Relaxed crystal structures

IrTeCl (Pmmn), relaxed in r2SCAN+rVV10:
{"group": "Pmmn", "origin": 2, "cell": {"a": 3.769, "b": 5.225, "c": 7.148}, "sites": [["Ir", "2a", 0.25, 0.25, 0.1602], ["Te", "2b", 0.25, 0.75, 0.0844], ["Cl", "2b", 0.25, 0.75, 0.6128]]}

HgAuTeCl (P21/m), relaxed in r2SCAN+rVV10:
{"group": "P2_1/m", "cell": {"a": 4.6, "b": 5.922, "c": 8.604, "beta": 102.18}, "sites": [["Au", "2a", 0, 0, 0], ["Te", "2e", 0.7173, 0.25, 0.1705], ["Hg", "2e", 0.1764, 0.25, 0.4125], ["Cl", "2e", 0.6008, 0.25, 0.6303]]}

TlRe3Te4Cl2 (P-1), relaxed in r2SCAN+rVV10:
{"group": "P-1", "cell": {"a": 9.035, "b": 9.029, "c": 6.992, "alpha": 83.09, "beta": 68.32, "gamma": 89.97}, "sites": [["Re", "2i", 0.1793, 0.8928, 0.0028], ["Re", "2i", 0.1041, 0.1824, -0.0016], ["Re", "2i", 0.9191, 0.9764, 0.288], ["Te", "2i", 0.2216, 0.0568, 0.2794], ["Te", "2i", 0.6273, 0.8959, 0.2961], ["Te", "2i", 0.9873, 0.6846, 0.305], ["Te", "2i", 0.8361, 0.2629, 0.2954], ["Cl", "2i", 0.4099, 0.7522, 0.0103], ["Cl", "2i", 0.2425, 0.4184, -0.0073], ["Tl", "2i", 0.3984, 0.4562, 0.3042]]}

TlRe3Te4Cl2 (I-4m2), relaxed in r2SCAN+rVV10:
{"group": "I-4m2", "cell": {"a": 8.647, "c": 15.197}, "sites": [["Re", "8i", 0.2141, 0, 0.9989], ["Re", "4e", 0, 0, 0.1237], ["Te", "16j", 0.2274, 0.2196, 0.1258], ["Cl", "4e", 0, 0, 0.2838], ["Cl", "4f", 0, 0.5, 0.0172], ["Tl", "2b", 0, 0, 0.5], ["Tl", "2c", 0, 0.5, 0.25]]}

TlIrTeCl2 (Pnma), relaxed in r2SCAN+rVV10:
{"group": "Pnma", "cell": {"a": 8.847, "b": 3.815, "c": 14.842}, "sites": [["Ir", "4c", 0.1664, 0.25, 0.0522], ["Tl", "4c", 0.4258, 0.25, 0.8294], ["Te", "4c", 0.0144, 0.25, 0.9038], ["Cl", "4c", 0.2962, 0.25, 0.1997], ["Cl", "4c", 0.1625, 0.25, 0.5028]]}

TlIr2Te2Cl3 (Cmcm), relaxed in r2SCAN+rVV10:
{"group": "Cmcm", "cell": {"a": 3.797, "b": 13.089, "c": 15.887}, "sites": [["Ir", "8f", 0, 0.2923, 0.0987], ["Te", "8f", 0, 0.6683, 0.0602], ["Cl", "8f", 0, 0.9175, 0.1235], ["Cl", "4c", 0, 0.2332, 0.25], ["Tl", "4c", 0, 0.5288, 0.25]]}

IrTe2Cl (Pca21), relaxed in r2SCAN+rVV10:
{"group": "Pca2_1", "cell": {"a": 6.319, "b": 9.817, "c": 6.385}, "sites": [["Ir", "4a", 0.009, 0.8463, 0], ["Te", "4a", 0.3779, 0.0868, 0.3823], ["Te", "4a", 0.1247, 0.7422, 0.6367], ["Cl", "4a", 0.8929, 0.6223, 0.0992]]}

HgIrTe2Cl (Pc), relaxed in r2SCAN+rVV10:
{"group": "Pc", "cell": {"a": 11.714, "b": 6.354, "c": 6.491, "beta": 83.09}, "sites": [["Ir", "2a", 0.87, 0.7587, 0.033], ["Ir", "2a", 0.1365, 0.741, 0.4755], ["Te", "2a", 0.0789, 0.1254, 0.3676], ["Te", "2a", 0.9275, 0.3744, 0.9005], ["Te", "2a", 0.7893, 0.8761, 0.6893], ["Te", "2a", 0.2174, 0.6242, 0.0957], ["Hg", "2a", 0.6567, 0.6316, 0.149], ["Hg", "2a", 0.351, 0.8585, 0.4918], ["Cl", "2a", 0.4713, 0.4728, 0.266], ["Cl", "2a", 0.546, 0.9874, 0.4605]]}

CdIrTe2Cl (Pca21), relaxed in r2SCAN+rVV10:
{"group": "Pca2_1", "cell": {"a": 6.447, "b": 11.447, "c": 6.436}, "sites": [["Cd", "4a", 0.0961, 0.1437, 0], ["Ir", "4a", 0.0091, 0.6361, 0.4218], ["Te", "4a", 0.1275, 0.4211, 0.3003], ["Te", "4a", 0.1283, 0.7166, 0.0582], ["Cl", "4a", 0.1709, 0.9969, 0.702]]}

BiPtTeCl (Pca21), relaxed in r2SCAN+rVV10:
{"group": "Pca2_1", "cell": {"a": 6.493, "b": 9.822, "c": 6.606}, "sites": [["Pt", "4a", 0.0153, 0.8385, 0], ["Bi", "4a", 0.3753, 0.0912, 0.3783], ["Te", "4a", 0.1262, 0.7375, 0.6411], ["Cl", "4a", 0.8762, 0.6187, 0.1082]]}

IrTe2Cl (P21/c), relaxed in r2SCAN+rVV10:
{"group": "P2_1/c", "cell": {"a": 9.749, "b": 6.337, "c": 6.523, "beta": 94.73}, "sites": [["Ir", "4e", 0.8414, 0.0073, 0.7959], ["Te", "4e", 0.9055, 0.8736, 0.1758], ["Te", "4e", 0.7444, 0.1288, 0.4217], ["Cl", "4e", 0.6121, 0.8844, 0.8285]]}

IrTe2Cl (P21/m), relaxed in r2SCAN+rVV10:
{"group": "P2_1/m", "cell": {"a": 5.311, "b": 4.021, "c": 10.457, "beta": 108.1}, "sites": [["Ir", "2e", 0.2092, 0.25, 0.1663], ["Te", "2e", 0.1264, 0.25, 0.9066], ["Te", "2e", 0.4545, 0.25, 0.74], ["Cl", "2e", 0.1667, 0.25, 0.3868]]}
